Relaxed point defects in Al8Te12S3 (C2/c)

Each is one defect in a periodic cell, named by the atoms that it adds and removes. Nearby atoms may have rearranged, and its site needn't be the most stable one. Unless it was free, the lattice is the bulk crystal's, which may come from another functional.

One interstitial Te atom (Al32S12Te49, charge -3, atomic moments summing to 0.6 μB), relaxed in r2SCAN+rVV10:
93
Lattice="-13.8567 0 -0.0416 0 13.8694 0 -6.7537 6.9347 -13.7279" pbc="T T T"
Te -13.682 12.37 -13.666
S -17.267 13.83 -13.715
S -10.328 20.703 -13.67
Te -6.705 19.162 -13.622
Te -13.651 8.873 -13.506
Te -6.724 15.879 -13.536
Al -18.364 8.294 -12.455
Al -11.43 15.251 -12.463
Al -18.627 12.459 -12.399
Al -8.801 12.623 -12.405
Al -11.699 19.306 -12.386
Al -15.778 19.456 -12.442
Te -10.273 10.433 -12.057
Te -17.24 17.356 -12.044
Te -10.021 17.37 -11.868
Te -17.011 10.47 -11.829
Al -8.03 9.037 -11.562
Al -15.042 16.035 -11.558
Te -12.126 7.065 -10.353
Te -11.882 13.777 -10.352
Te -18.797 6.826 -10.334
Te -8.615 6.818 -10.315
Te -15.321 7.068 -10.303
S -6.781 10.402 -10.315
Te -15.64 13.823 -10.293
Te -8.316 14.1 -10.285
Te -5.209 14.124 -10.328
S -13.729 17.329 -10.297
Te -6.814 17.522 -10.263
Al -12.439 15.982 -9.081
Al -5.554 9.039 -9.047
Te -10.419 10.454 -8.874
Te -17.173 10.444 -8.586
Te -10.175 17.318 -8.577
Te -17.468 17.399 -8.627
Al -15.743 5.43 -8.267
Al -8.809 12.436 -8.285
Al -11.679 5.602 -8.22
Al -9.069 8.292 -8.193
Al -4.79 12.643 -8.186
Al -16.048 15.289 -8.149
Te -13.797 8.882 -7.152
Te -6.836 15.84 -7.058
Te -6.846 5.3 -7.03
S -17.098 6.842 -6.974
Te -13.773 12.366 -7.011
S -10.167 13.821 -6.974
S -10.412 6.965 -6.867
Te -6.835 8.491 -6.783
S -3.486 13.915 -6.78
Te -13.749 15.432 -6.797
Te -13.711 4.916 -6.716
Te -6.813 11.978 -6.701
Al -15.813 8.2 -5.655
Al -11.493 12.486 -5.653
Al -4.58 5.493 -5.629
Al -11.78 8.376 -5.608
Al -8.871 15.137 -5.593
Al -4.844 15.321 -5.482
Te -10.34 3.426 -5.26
Te -10.107 10.33 -5.3
Te -3.434 10.37 -5.337
Te -3.208 3.388 -4.915
Al -15.094 11.758 -4.75
Al -8.12 4.79 -4.715
S -13.807 10.401 -3.552
Te -15.338 6.776 -3.472
Te -12.28 6.786 -3.522
Te -8.812 6.994 -3.475
Te -4.948 6.978 -3.484
Te -11.856 13.91 -3.491
S -6.89 3.464 -3.403
Te -8.437 13.701 -3.398
Te -5.38 13.698 -3.435
Te -1.859 13.926 -3.4
Al -12.519 11.69 -2.257
Al -5.592 4.805 -2.187
Te -3.611 10.326 -1.879
Te -10.559 3.403 -1.787
Te -10.329 10.341 -1.812
Te -3.403 3.424 -1.523
Al -11.788 8.258 -1.351
Al -1.973 8.377 -1.354
Al -4.873 1.255 -1.262
Al -8.914 1.447 -1.318
Al -9.191 5.57 -1.321
Al -2.222 12.452 -1.269
Te -13.886 5.052 -0.227
Te -6.967 11.844 -0.207
S -10.28 0.041 -0.069
Te -13.842 1.541 -0.143
S -3.348 6.984 -0.069
Te -6.952 8.523 -0.111

One interstitial S atom (Al32S13Te48, charge +2), loosely relaxed in r2SCAN+rVV10:
93
Lattice="-13.8567 0 -0.0416 0 13.8694 0 -6.7537 6.9347 -13.7279" pbc="T T T"
S -17.285 13.864 -13.736
Te -13.702 12.302 -13.632
Te -6.746 19.287 -13.638
S -10.353 20.727 -13.629
Te -13.729 8.92 -13.51
Te -6.675 15.89 -13.54
Al -15.553 19.8 -12.568
Al -18.35 8.344 -12.469
Al -18.625 12.422 -12.456
Te -16.792 17.425 -12.492
Al -8.743 12.587 -12.444
Al -11.35 15.197 -12.427
Al -11.685 19.269 -12.386
Te -10.306 10.424 -12.137
Te -17.005 10.486 -11.846
Te -10.034 17.358 -11.807
Al -8.056 8.999 -11.55
Al -14.796 15.856 -11.544
S -18.424 17.311 -10.781
Te -8.753 6.806 -10.31
Te -18.774 6.899 -10.344
Te -15.226 7.143 -10.281
Te -12.148 7.056 -10.342
S -6.891 10.399 -10.274
Te -11.837 13.748 -10.316
Te -15.776 13.782 -10.344
Te -5.359 13.938 -10.299
Te -8.333 13.998 -10.254
S -13.747 17.302 -10.249
Al -5.569 9.074 -9.057
Al -12.448 15.941 -9.039
Te -10.508 10.431 -8.769
Te -17.212 10.434 -8.465
Te -17.449 17.383 -8.463
Te -10.249 17.337 -8.42
Al -15.749 5.573 -8.226
Al -9.125 8.274 -8.185
Al -8.852 12.375 -8.218
Al -16.061 15.122 -8.157
Al -11.747 5.631 -8.149
Al -4.884 12.556 -8.103
Te -13.838 8.959 -7.113
Te -6.915 15.827 -7.088
Te -6.877 5.432 -6.972
S -17.158 6.921 -6.972
Te -13.83 12.318 -7.005
S -10.22 13.78 -6.939
S -10.446 6.975 -6.811
Te -6.879 8.49 -6.769
S -3.574 13.89 -6.76
Te -13.811 15.36 -6.793
Te -13.783 4.925 -6.684
Te -6.892 11.814 -6.618
Al -4.634 5.61 -5.577
Al -15.846 8.233 -5.619
Al -11.884 8.295 -5.565
Al -11.604 12.563 -5.581
Al -8.914 15.112 -5.593
Al -4.937 15.341 -5.505
Te -10.375 3.441 -5.274
Te -3.514 10.375 -5.265
Te -3.239 3.431 -5.122
Te -10.265 10.325 -4.971
Al -8.138 4.819 -4.684
Al -15.182 11.795 -4.734
S -6.823 3.468 -3.472
Te -12.405 6.715 -3.527
Te -8.729 7.031 -3.451
S -13.902 10.44 -3.51
Te -11.987 14.016 -3.478
Te -15.452 6.775 -3.437
Te -4.9 7.012 -3.397
Te -8.386 13.724 -3.413
Te -5.342 13.716 -3.448
Te -1.986 13.979 -3.407
Al -12.674 11.823 -2.284
Al -5.622 4.812 -2.161
Te -10.388 10.357 -2.07
Te -10.558 3.454 -1.98
Te -3.628 10.336 -1.911
Te -3.431 3.392 -1.458
Al -8.947 1.51 -1.41
Al -11.858 8.169 -1.417
Al -9.207 5.596 -1.337
Al -1.965 8.425 -1.321
Al -2.293 12.486 -1.272
Al -4.947 1.22 -1.221
Te -13.872 4.91 -0.268
Te -6.904 11.836 -0.281
S -10.302 0.094 -0.137
Te -13.869 1.551 -0.147
S -3.294 6.964 -0.063
Te -6.852 8.372 -0.124

One interstitial S atom (Al32S13Te48, charge -2), loosely relaxed in r2SCAN+rVV10:
93
Lattice="-13.8567 0 -0.0416 0 13.8694 0 -6.7537 6.9347 -13.7279" pbc="T T T"
Te -13.669 12.347 -13.669
S -17.259 13.816 -13.711
Te -6.717 19.192 -13.647
S -10.315 20.724 -13.65
Te -13.64 8.911 -13.519
Te -6.731 15.893 -13.53
Al -18.295 8.36 -12.522
Al -15.735 19.502 -12.485
Al -18.585 12.379 -12.431
Al -8.767 12.608 -12.375
Al -11.41 15.228 -12.403
Al -11.689 19.353 -12.361
Te -17.224 17.358 -12.076
Te -10.233 10.428 -11.935
Te -16.921 10.475 -11.817
Te -10.069 17.39 -11.767
Al -15.004 15.995 -11.576
Al -7.981 9.021 -11.522
Te -18.624 6.911 -10.37
Te -8.533 6.811 -10.304
Te -12.304 7.046 -10.332
S -6.708 10.396 -10.309
Te -11.94 13.789 -10.304
Te -5.107 14.02 -10.341
Te -8.194 14.069 -10.277
S -13.798 17.352 -10.269
Te -15.444 6.928 -10.212
Te -15.782 13.944 -10.185
S -6.438 17.468 -10.212
Al -12.493 15.995 -9.052
Te -18.183 17.425 -9.1
Al -5.484 9.061 -9.019
Te -10.378 10.464 -8.816
Te -17.111 10.435 -8.489
Te -10.227 17.348 -8.515
Al -15.849 4.9 -8.326
Al -8.761 12.479 -8.259
Al -11.739 5.647 -8.192
Al -9.06 8.249 -8.212
Al -4.719 12.643 -8.124
Al -16.195 15.759 -8.108
Te -13.798 8.827 -7.155
Te -6.894 5.374 -6.957
S -17.064 6.699 -7.045
Te -13.804 12.447 -7.014
S -10.17 13.824 -6.975
Te -6.905 15.87 -7.041
S -10.421 6.979 -6.858
Te -6.817 8.454 -6.774
S -3.466 14.035 -6.824
Te -13.757 15.527 -6.762
Te -13.73 4.868 -6.688
Te -6.771 11.911 -6.695
Al -15.82 8.08 -5.723
Al -11.543 12.526 -5.655
Al -4.597 5.536 -5.638
Al -11.807 8.383 -5.588
Al -8.896 15.122 -5.569
Al -4.895 15.299 -5.525
Te -10.353 3.446 -5.325
Te -3.402 10.313 -5.334
Te -10.151 10.359 -5.257
Te -3.215 3.374 -5.224
Al -15.067 11.757 -4.765
Al -8.146 4.824 -4.67
Te -15.361 6.749 -3.459
Te -12.313 6.792 -3.508
Te -8.789 7.034 -3.455
Te -4.901 6.975 -3.465
S -13.78 10.409 -3.545
Te -11.872 13.944 -3.484
S -6.863 3.474 -3.444
Te -8.394 13.697 -3.401
Te -5.345 13.706 -3.438
Te -1.902 13.924 -3.421
Al -12.513 11.725 -2.263
Al -5.565 4.786 -2.191
Te -10.522 3.407 -1.908
Te -3.603 10.316 -1.899
Te -10.327 10.345 -1.693
Te -3.387 3.42 -1.579
Al -8.882 1.465 -1.357
Al -4.848 1.283 -1.26
Al -9.181 5.575 -1.331
Al -11.809 8.228 -1.33
Al -1.979 8.366 -1.339
Al -2.248 12.465 -1.282
Te -13.875 4.975 -0.217
Te -6.935 11.845 -0.201
S -10.257 0.052 -0.114
Te -13.831 1.511 -0.136
Te -6.914 8.488 -0.103
S -3.332 6.975 -0.023

One interstitial S atom (Al32S13Te48, charge -1, atomic moments summing to 0.6 μB), loosely relaxed in r2SCAN+rVV10:
93
Lattice="-13.8567 0 -0.0416 0 13.8694 0 -6.7537 6.9347 -13.7279" pbc="T T T"
Te -13.678 12.342 -13.669
S -17.278 13.813 -13.739
Te -20.556 19.24 -13.706
S -10.308 20.75 -13.646
Te -13.659 8.934 -13.527
Te -6.694 15.879 -13.54
Al -15.743 19.486 -12.565
Al -18.312 8.35 -12.519
Al -18.606 12.368 -12.459
Al -8.787 12.571 -12.391
Al -11.422 15.222 -12.422
Al -11.687 19.366 -12.396
Te -17.219 17.352 -12.31
Te -10.259 10.432 -11.906
Te -16.939 10.467 -11.864
Te -10.095 17.389 -11.797
Al -15.065 16.015 -11.606
Al -8.027 9.031 -11.516
Te -18.659 6.889 -10.374
Te -12.297 7.068 -10.357
Te -8.589 6.807 -10.292
Te -15.413 7.037 -10.336
S -6.752 10.392 -10.291
Te -15.794 13.842 -10.308
Te -11.921 13.784 -10.317
Te -8.216 14.038 -10.273
Te -5.177 13.961 -10.328
S -13.915 17.338 -10.219
S -5.589 17.417 -10.214
Al -12.542 15.982 -9.079
Al -5.494 9.051 -9.041
Te -10.427 10.451 -8.731
Te -17.139 10.418 -8.469
Te -10.297 17.346 -8.486
Te -17.808 17.39 -8.503
Al -15.83 5.364 -8.306
Al -11.767 5.663 -8.207
Al -9.082 8.255 -8.188
Al -8.793 12.447 -8.241
Al -4.809 12.555 -8.12
Al -16.163 15.279 -8.137
Te -13.816 8.922 -7.142
S -17.124 6.859 -6.989
Te -13.817 12.35 -7.021
S -10.19 13.825 -6.978
Te -6.892 15.842 -7.039
Te -6.86 5.411 -6.948
S -10.447 6.97 -6.852
Te -6.827 8.464 -6.773
Te -13.831 15.393 -6.806
Te -13.794 4.928 -6.73
Te -6.833 11.848 -6.652
S -3.538 13.882 -6.749
Al -15.812 8.175 -5.653
Al -11.541 12.523 -5.65
Al -4.561 5.526 -5.59
Al -11.824 8.37 -5.586
Al -8.907 15.125 -5.581
Al -4.879 15.338 -5.481
Te -10.376 3.449 -5.304
Te -3.439 10.35 -5.266
Te -3.126 3.377 -5.15
Te -10.167 10.346 -5.245
Al -8.146 4.829 -4.684
Al -15.095 11.773 -4.727
S -6.842 3.481 -3.476
Te -12.338 6.778 -3.521
Te -8.768 7.038 -3.467
S -13.803 10.417 -3.528
Te -11.892 13.959 -3.503
Te -15.382 6.769 -3.442
Te -4.899 6.988 -3.444
Te -8.386 13.715 -3.414
Te -5.347 13.726 -3.426
Te -1.9 13.955 -3.41
Al -12.506 11.735 -2.28
Al -5.565 4.785 -2.186
Te -10.526 3.423 -1.956
Te -10.288 10.331 -1.901
Te -3.592 10.335 -1.905
Te -3.397 3.431 -1.592
Al -8.892 1.483 -1.374
Al -11.788 8.239 -1.377
Al -4.851 1.312 -1.251
Al -9.179 5.583 -1.346
Al -1.973 8.382 -1.312
Al -2.245 12.49 -1.275
Te -13.895 4.936 -0.239
Te -6.914 11.861 -0.243
S -10.273 0.071 -0.147
Te -13.851 1.544 -0.135
Te -6.918 8.478 -0.108
S -3.326 6.978 -0.025

One interstitial S atom (Al32S13Te48, charge -3, atomic moments summing to 0.6 μB), relaxed in r2SCAN+rVV10:
93
Lattice="-13.8567 0 -0.0416 0 13.8694 0 -6.7537 6.9347 -13.7279" pbc="T T T"
Te -13.658 12.357 -13.669
S -17.249 13.838 -13.735
S -10.078 13.905 -13.728
Te -20.55 19.182 -13.71
Te -6.695 15.901 -13.556
S -10.296 20.719 -13.635
Te -13.635 8.903 -13.507
Al -18.292 8.37 -12.521
Al -15.738 19.483 -12.527
Al -18.575 12.415 -12.436
Al -11.41 15.225 -12.39
Al -11.68 19.341 -12.358
Al -8.792 12.574 -12.339
Te -17.176 17.369 -12.157
Te -10.229 10.432 -11.813
Te -16.926 10.494 -11.811
Te -10.05 17.383 -11.767
Al -15.024 16.047 -11.579
Al -7.995 9.045 -11.488
Te -18.608 6.902 -10.375
Te -18.934 14.057 -10.386
Te -8.491 6.805 -10.288
Te -12.284 7.04 -10.336
S -6.698 10.399 -10.273
Te -11.957 13.783 -10.292
Te -8.197 14.066 -10.272
S -13.753 17.379 -10.299
Te -15.454 6.905 -10.238
Te -15.788 13.999 -10.17
S -6.519 17.455 -10.184
Al -12.498 16 -9.061
Al -5.485 9.043 -8.998
Te -4.439 17.449 -8.996
Te -10.378 10.444 -8.644
Te -17.115 10.445 -8.493
Te -10.223 17.337 -8.516
Al -15.86 4.831 -8.399
Al -8.752 12.489 -8.253
Al -11.728 5.637 -8.202
Al -9.022 8.217 -8.185
Al -4.715 12.664 -8.133
Al -16.261 15.841 -8.08
Te -13.805 8.772 -7.167
S -17.062 6.689 -7.056
Te -13.832 12.466 -7.026
S -10.178 13.825 -6.971
Te -6.924 15.872 -7.001
Te -6.879 5.311 -6.937
S -10.409 6.95 -6.846
Te -6.8 8.447 -6.75
S -3.466 14.049 -6.825
Te -13.769 15.591 -6.77
Te -13.738 4.856 -6.718
Te -6.76 11.968 -6.682
Al -4.571 5.506 -5.658
Al -15.837 8.068 -5.731
Al -11.587 12.551 -5.67
Al -11.823 8.336 -5.593
Al -8.917 15.106 -5.545
Al -4.89 15.304 -5.505
Te -10.361 3.441 -5.318
Te -3.413 10.308 -5.349
Te -10.187 10.359 -5.328
Te -3.194 3.352 -5.219
Al -15.092 11.767 -4.79
Al -8.143 4.799 -4.66
S -13.808 10.412 -3.582
Te -15.394 6.747 -3.456
Te -12.334 6.77 -3.509
Te -4.876 6.945 -3.472
Te -8.754 7.027 -3.464
Te -11.903 13.956 -3.497
S -6.873 3.45 -3.419
Te -8.378 13.695 -3.386
Te -5.329 13.711 -3.416
Te -1.932 13.917 -3.416
Al -12.522 11.716 -2.309
Al -5.547 4.755 -2.184
Te -10.519 3.419 -1.894
Te -10.321 10.342 -1.938
Te -3.586 10.306 -1.891
Te -3.385 3.413 -1.61
Al -8.87 1.48 -1.357
Al -11.772 8.259 -1.378
Al -9.164 5.585 -1.333
Al -1.973 8.354 -1.316
Al -2.241 12.458 -1.27
Al -4.822 1.303 -1.236
Te -13.882 4.992 -0.192
Te -6.909 11.839 -0.221
S -10.255 0.072 -0.127
Te -13.84 1.531 -0.114
Te -6.905 8.502 -0.101

Al in place of one Te atom (Al33S12Te47, charge +1), loosely relaxed in r2SCAN+rVV10:
92
Lattice="-13.8567 0 -0.0416 0 13.8694 0 -6.7537 6.9347 -13.7279" pbc="T T T"
Te -13.664 12.387 -13.65
S -17.288 13.813 -13.711
S -10.399 6.922 -13.574
Te -6.765 19.235 -13.626
Te -13.691 8.931 -13.521
Te -6.752 15.872 -13.495
Al -18.38 8.295 -12.497
Al -11.386 15.327 -12.464
Al -15.729 19.547 -12.529
Al -18.639 12.376 -12.45
Al -8.795 12.629 -12.45
Al -11.718 19.323 -12.336
Te -16.963 10.433 -12.217
Te -17.226 17.364 -12.198
Te -10.289 10.46 -12.085
Te -10.017 17.441 -11.946
Al -8.072 9.033 -11.488
Al -15.009 15.979 -11.547
Te -18.741 6.833 -10.361
Te -15.664 13.734 -10.391
Te -5.32 14.004 -10.352
Te -15.266 7.074 -10.326
Te -12.229 7.092 -10.297
S -6.731 10.369 -10.301
Te -11.781 13.873 -10.342
Te -8.343 14.063 -10.266
Te -8.792 6.874 -10.2
S -13.854 17.377 -10.206
Al -12.433 16.053 -9.062
Al -5.575 8.972 -9.008
Te -17.515 17.274 -8.887
Te -10.454 10.522 -8.819
Te -17.212 10.5 -8.638
Al -15.713 5.202 -8.513
Al -16.148 15.139 -8.263
Te -10.327 17.431 -8.267
Al -8.854 12.471 -8.178
Al -4.897 12.588 -8.16
Al -11.659 5.787 -8.045
Al -9.224 8.327 -8.046
Te -13.599 12.483 -7.281
S -17.08 6.724 -7.097
Te -13.891 8.973 -7.112
Te -6.863 5.394 -6.964
Te -6.885 15.877 -7.047
S -10.203 13.894 -6.909
Te -13.865 15.286 -6.856
S -3.54 13.844 -6.794
Te -13.816 4.938 -6.685
S -10.643 7.226 -6.664
Te -6.872 8.452 -6.74
Te -6.858 11.853 -6.635
Al -15.747 10.9 -6.495
Al -15.221 7.079 -5.912
Al -4.539 5.451 -5.658
Al -11.523 12.584 -5.549
Al -8.886 15.181 -5.531
Al -4.872 15.307 -5.516
Al -12.188 8.886 -5.091
Te -3.195 3.33 -4.972
Te -10.364 3.487 -5.042
Te -10.14 10.442 -5.007
Al -8.093 4.889 -4.635
Al -15.675 11.268 -4.036
Te -12.344 6.796 -3.472
Te -4.81 6.975 -3.521
S -13.638 10.341 -3.532
S -6.822 3.51 -3.432
Te -8.679 7.101 -3.425
Te -8.366 13.713 -3.408
Te -5.314 13.695 -3.441
Te -1.928 13.836 -3.376
Te -12.02 14.007 -3.444
Te -15.449 6.67 -3.342
Al -5.568 4.844 -2.165
Al -12.493 11.777 -2.196
Te -3.529 10.382 -2.148
Te -10.506 3.439 -2.029
Te -10.31 10.359 -1.587
Te -3.387 3.42 -1.516
Al -8.909 1.448 -1.371
Al -4.917 1.282 -1.256
Al -9.159 5.626 -1.34
Al -11.849 8.198 -1.301
Al -2.001 8.421 -1.302
Al -2.34 12.534 -1.136
Te -13.91 4.918 -0.246
Te -6.93 11.868 -0.224
Te -0.061 1.51 -0.076
S -3.366 7.012 -0.086
Te -6.918 8.536 -0.099
S -10.306 13.908 -0.138

Al in place of one Te atom (Al33S12Te47, charge +3), relaxed in r2SCAN+rVV10:
92
Lattice="-13.8567 0 -0.0416 0 13.8694 0 -6.7537 6.9347 -13.7279" pbc="T T T"
S -17.285 13.828 -13.666
Te -13.678 12.369 -13.628
Te -6.821 19.306 -13.587
S -10.43 20.713 -13.638
Te -13.687 8.924 -13.48
Te -6.751 15.876 -13.527
Al -18.429 8.199 -12.513
Al -15.747 19.508 -12.482
Al -18.73 12.477 -12.446
Al -8.827 12.529 -12.428
Al -11.455 15.213 -12.381
Al -11.786 19.302 -12.324
Te -10.366 10.407 -12.145
Te -17.239 17.351 -12.103
Te -17.069 10.442 -11.971
Te -10.095 17.382 -11.679
Al -8.159 9.012 -11.579
Al -15.002 15.964 -11.578
Te -18.797 6.784 -10.383
S -6.874 10.372 -10.375
Te -5.333 14.065 -10.352
S -13.72 17.322 -10.355
Te -8.771 6.822 -10.314
Te -15.273 7.083 -10.319
Te -12.237 7.112 -10.333
Te -11.802 13.733 -10.284
Te -15.629 13.767 -10.337
Te -8.353 14.002 -10.287
Al -5.615 9.006 -9.148
Al -12.487 15.952 -9.11
Te -17.223 10.422 -8.967
Te -10.453 10.448 -8.8
Te -17.404 17.384 -8.838
Te -10.254 17.369 -8.551
Al -15.79 5.481 -8.259
Al -4.778 12.578 -8.25
Al -11.779 5.686 -8.167
Al -9.11 8.292 -8.182
Al -8.734 12.332 -8.247
Al -16.047 15.226 -8.222
Te -13.747 8.901 -7.18
Te -6.83 15.889 -7.165
Te -13.733 12.388 -7.075
Te -6.837 5.416 -7.009
S -17.152 6.916 -6.995
S -10.077 13.806 -7.007
S -10.409 6.95 -6.829
Te -6.823 8.454 -6.819
S -3.478 13.866 -6.839
Te -13.776 15.501 -6.822
Te -13.789 4.902 -6.69
Te -6.722 11.81 -6.694
Al -11.374 12.431 -5.773
Al -15.748 8.151 -5.725
Al -8.803 15.159 -5.659
Al -4.602 5.589 -5.572
Al -11.754 8.387 -5.61
Al -4.848 15.316 -5.629
Te -10.356 3.41 -5.439
Te -3.263 3.417 -4.986
Te -10.116 10.317 -4.994
Al -8.182 4.831 -4.761
Al -14.179 12.592 -4.532
Al -2.22 9.951 -3.963
S -13.855 10.561 -3.564
Te -12.195 6.785 -3.503
Te -8.898 7.007 -3.461
Te -5.054 7.052 -3.468
Te -8.349 13.743 -3.45
Te -5.413 13.716 -3.507
Te -12.037 13.854 -3.546
S -7.003 3.507 -3.407
Te -15.247 6.789 -3.439
Te -2.21 13.964 -3.399
Al -5.671 4.85 -2.212
Al -12.513 11.716 -2.039
Te -3.642 10.292 -1.806
Te -3.471 3.427 -1.604
Te -10.321 10.35 -1.574
Te -10.58 3.416 -1.522
Al -8.871 1.449 -1.35
Al -4.962 1.266 -1.263
Al -9.168 5.602 -1.284
Al -11.826 8.193 -1.296
Al -2.01 8.232 -1.229
Al -2.324 12.523 -1.223
Te -13.936 4.91 -0.287
Te -6.969 11.843 -0.236
Te -0.067 1.566 -0.138
Te -6.922 8.478 -0.122
S -10.294 13.886 -0.137
S -3.416 6.928 -0.022

Al in place of one Te atom (Al33S12Te47, charge -1), relaxed in r2SCAN+rVV10:
92
Lattice="-13.8567 0 -0.0416 0 13.8694 0 -6.7537 6.9347 -13.7279" pbc="T T T"
S -17.263 13.801 -13.738
Te -6.803 19.245 -13.66
S -10.34 6.858 -13.58
Te -13.674 12.244 -13.638
Te -6.744 15.87 -13.54
Te -13.723 9.038 -13.398
Al -18.352 8.283 -12.49
Al -18.621 12.401 -12.458
Al -8.762 12.586 -12.465
Al -11.419 15.219 -12.466
Al -15.705 19.536 -12.495
Al -11.708 19.299 -12.359
Te -17.18 17.349 -12.217
Te -10.251 10.431 -12.073
Te -17.02 10.444 -11.858
Te -10.064 17.358 -11.828
Al -14.959 15.944 -11.635
Al -8.046 8.986 -11.526
Te -18.726 6.807 -10.367
Te -15.595 13.747 -10.388
Te -5.294 14.006 -10.369
S -13.703 17.284 -10.363
Te -8.729 6.808 -10.266
Te -15.248 7.06 -10.29
Te -12.212 7.063 -10.314
S -6.793 10.338 -10.277
Te -11.765 13.748 -10.328
Te -8.349 14.004 -10.276
Al -12.459 15.942 -9.083
Al -5.54 8.978 -9.032
Te -17.351 17.371 -8.898
Te -10.433 10.428 -8.776
Te -17.187 10.39 -8.504
Te -10.265 17.349 -8.463
Al -16.007 15.218 -8.282
Al -15.753 5.44 -8.237
Al -8.816 12.386 -8.199
Al -4.8 12.578 -8.209
Al -11.747 5.653 -8.127
Al -9.09 8.271 -8.134
Te -6.878 15.968 -7.234
Te -13.784 8.94 -7.103
Te -6.826 5.293 -6.973
S -17.118 6.873 -7.004
Te -13.775 12.316 -6.978
S -10.194 13.787 -6.949
S -3.457 13.892 -6.903
S -10.432 6.973 -6.785
Te -6.83 8.413 -6.76
Te -13.784 15.357 -6.828
Te -13.764 4.9 -6.675
Te -6.785 11.989 -6.65
Al -15.817 8.21 -5.651
Al -8.815 15.083 -5.651
Al -4.821 15.293 -5.696
Al -4.519 5.495 -5.617
Al -11.793 8.398 -5.532
Al -11.522 12.521 -5.536
Te -10.33 3.384 -5.279
Te -3.464 10.363 -5.29
Te -3.166 3.395 -5.035
Te -10.159 10.347 -4.982
Al -8.103 4.723 -4.69
Al -15.122 11.817 -4.683
Te -15.42 6.772 -3.453
Te -12.35 6.78 -3.5
Te -8.692 6.941 -3.459
S -13.871 10.417 -3.469
Te -12.029 13.981 -3.48
Al -5.82 14.881 -3.486
S -6.799 3.392 -3.381
Te -4.888 6.938 -3.449
Te -8.23 13.762 -3.433
Te -2.155 13.919 -3.444
Al -12.59 11.791 -2.264
Al -5.496 4.757 -2.128
Te -10.533 3.367 -1.949
Te -3.674 10.326 -1.92
Te -10.353 10.378 -1.646
Te -3.348 3.4 -1.435
Al -2.007 8.416 -1.351
Al -8.881 1.432 -1.349
Al -9.189 5.522 -1.333
Al -11.831 8.201 -1.344
Al -2.353 12.509 -1.316
Al -4.944 1.226 -1.167
Te -13.87 4.909 -0.263
Te -6.923 11.971 -0.253
Te -6.902 8.413 -0.153
Te -13.878 1.481 -0.137
S -3.33 6.971 -0.072
S -10.275 13.906 -0.109

Al in place of one Te atom (Al33S12Te47, charge -3), loosely relaxed in r2SCAN+rVV10:
92
Lattice="-13.8567 0 -0.0416 0 13.8694 0 -6.7537 6.9347 -13.7279" pbc="T T T"
Te -13.679 12.153 -13.663
S -17.273 13.81 -13.735
Te -6.814 19.269 -13.67
S -10.305 6.982 -13.602
Te -13.636 8.986 -13.582
Te -6.749 15.905 -13.558
Al -18.341 8.302 -12.517
Al -8.797 12.622 -12.511
Al -11.447 15.253 -12.496
Al -15.714 19.565 -12.47
Al -18.641 12.416 -12.442
Al -11.649 19.403 -12.426
Te -10.254 10.455 -12.258
Te -17.18 17.386 -12.217
Te -16.999 10.467 -11.989
Te -10.072 17.397 -11.957
Al -8.092 9.053 -11.569
Al -14.97 15.986 -11.611
Te -18.73 6.867 -10.369
Te -15.623 13.792 -10.359
Te -8.749 6.862 -10.286
Te -15.225 7.104 -10.279
Te -12.176 7.092 -10.313
S -6.815 10.383 -10.31
Te -11.749 13.792 -10.34
Te -8.344 14.021 -10.292
Te -5.296 14.024 -10.344
S -13.704 17.315 -10.336
Al -12.436 15.981 -9.078
Al -5.553 9.048 -9.042
Te -10.453 10.452 -8.678
Te -17.365 17.403 -8.733
Te -17.216 10.429 -8.463
Te -10.25 17.363 -8.412
Al -15.746 5.48 -8.229
Al -8.819 12.401 -8.211
Al -16.025 15.231 -8.22
Al -11.724 5.654 -8.13
Al -9.081 8.309 -8.132
Al -4.764 12.635 -8.142
Te -13.789 8.975 -7.089
Te -6.828 5.205 -6.962
S -17.126 6.87 -6.967
Te -13.751 12.341 -6.962
Te -6.777 15.895 -7.027
S -10.161 13.826 -6.923
S -10.424 6.994 -6.785
Te -6.829 8.437 -6.787
S -3.449 13.939 -6.846
Te -13.759 15.382 -6.82
Te -13.753 4.942 -6.667
Te -6.803 12.023 -6.658
Al -4.55 5.501 -5.578
Al -15.823 8.231 -5.638
Al -11.783 8.418 -5.545
Al -11.481 12.559 -5.532
Al -8.777 15.057 -5.535
Te -10.34 3.371 -5.193
Te -3.457 10.369 -5.172
Al -4.881 15.094 -5.227
Te -3.226 3.378 -4.897
Te -10.166 10.365 -4.898
Al -8.12 4.773 -4.664
Al -15.103 11.833 -4.68
Te -12.306 6.806 -3.501
Te -4.975 6.987 -3.459
Al -5.292 13.322 -3.455
Te -12.009 14.003 -3.47
S -6.858 3.419 -3.438
Te -15.382 6.834 -3.441
Te -8.771 6.979 -3.442
S -13.874 10.434 -3.45
Te -8.183 13.651 -3.426
Te -2.02 13.982 -3.445
Al -12.597 11.822 -2.258
Al -5.578 4.766 -2.216
Te -10.512 3.352 -2.014
Te -3.762 10.453 -2.01
Te -3.365 3.406 -1.708
Te -10.345 10.41 -1.689
Al -4.949 1.084 -1.544
Al -8.835 1.38 -1.46
Al -2.036 8.523 -1.391
Al -9.192 5.516 -1.318
Al -11.823 8.229 -1.334
Al -2.389 12.589 -1.31
Te -13.873 4.966 -0.282
Te -6.935 12.027 -0.217
S -10.253 0.06 -0.12
Te -13.87 1.511 -0.146
S -3.341 7.031 -0.11
Te -6.939 8.445 -0.131
